Relaxed structures: Au5Sn with Zn on 8 of 20 Au sites and In on 2 of 4 Sn sites

The cell and atoms relaxed within their starting symmetry. The learned potential PET-MAD chose the sites of any additives.

The crystal (Au12In2Sn2Zn8), relaxed in r2SCAN:
24
Lattice="7.4921 -0.4929 0.3608 0.2244 7.5924 0.2134 3.5355 3.0949 7.959" pbc="T T T"
Au 6.865 0.573 0.81
Au 6.485 5.449 1.469
Zn 4.195 4.059 1.61
Zn 1.341 7.21 1.93
Au 2.844 1.879 1.973
Au 1.519 4.515 2.572
Au 3.856 6.585 2.628
Zn 5.196 1.036 2.87
Zn 7.84 1.49 3.11
Au 6.069 3.423 3.402
Zn 2.431 8.121 4.393
In 3.696 4.455 4.51
In 7.124 5.826 4.488
Au 4.758 7.31 5.296
Au 8.884 2.404 5.383
Zn 6.48 9.27 5.544
Au 9.369 5.565 6.295
Au 5.254 3.782 6.663
Zn 3.696 9.522 6.692
Zn 8.657 7.982 7.19
Au 6.607 6.206 7.263
Sn 7.814 3.662 7.802
Sn 3.849 6.722 7.995
Au 6.241 8.875 8.106
